Relaxed structures from a DFT study of a free-standing 0.72 nm thick (100) film of NiAl (Pm-3m); 5 atomic layers, both faces Al-terminated, with 6.1 F atoms/nm² adsorbed in an ordered layer on the top face

They can include metastable forms, forms that only their symmetry keeps from distorting, and reference structures, such as a clean host or a free molecule. Many lattices were held, and may come from another functional.

A film (6 Al, 1 F and 4 Ni atoms), relaxed in PBEsol:
11
Lattice="2.8616 2.8616 0 -2.8616 2.8616 0 0 0 20.7" pbc="T T F"
Al 1.369 1.412 7.489
Al 1.369 4.273 7.468
Ni -0.062 2.842 8.823
Ni 2.8 2.842 8.823
Al 1.369 1.412 10.324
Al 1.369 4.273 10.284
Ni -0.062 2.842 11.815
Ni 2.8 2.842 11.815
Al 1.369 4.273 13.032
Al 1.369 1.412 13.233
F 1.369 1.412 14.919

A film (6 Al, 1 F and 4 Ni atoms), relaxed in r2SCAN:
11
Lattice="2.8616 2.8616 0 -2.8616 2.8616 0 0 0 20.7" pbc="T T F"
Al 1.369 1.412 7.508
Al 1.369 4.273 7.485
Ni -0.062 2.842 8.806
Ni 2.8 2.842 8.806
Al 1.369 1.412 10.327
Al 1.369 4.273 10.281
Ni -0.062 2.842 11.82
Ni 2.8 2.842 11.82
Al 1.369 4.273 13.017
Al 1.369 1.412 13.238
F 1.369 1.412 14.917

A film (6 Al, 1 F and 4 Ni atoms), relaxed in PBEsol:
11
Lattice="2.8616 2.8616 0 -2.8616 2.8616 0 0 0 20.7" pbc="T T F"
Al -1.387 4.25 7.481
Al 1.447 4.25 7.481
Ni -2.832 2.833 8.825
Ni 0.03 2.805 8.825
Al -1.411 4.25 10.306
Al 1.471 4.25 10.306
Ni 0.03 2.868 11.801
Ni 0.03 5.632 11.801
Al -1.33 1.388 13.146
Al -1.472 4.25 13.146
F 0.03 1.388 14.528

A film (6 Al, 1 F and 4 Ni atoms), relaxed in r2SCAN:
11
Lattice="2.8616 2.8616 0 -2.8616 2.8616 0 0 0 20.7" pbc="T T F"
Al -1.384 4.25 7.497
Al 1.443 4.25 7.497
Ni -2.832 2.834 8.81
Ni 0.03 2.804 8.81
Al -1.41 4.25 10.306
Al 1.47 4.25 10.306
Ni 0.03 2.866 11.806
Ni 0.03 5.634 11.806
Al -1.326 1.388 13.145
Al 1.386 1.388 13.145
F 0.03 1.388 14.516
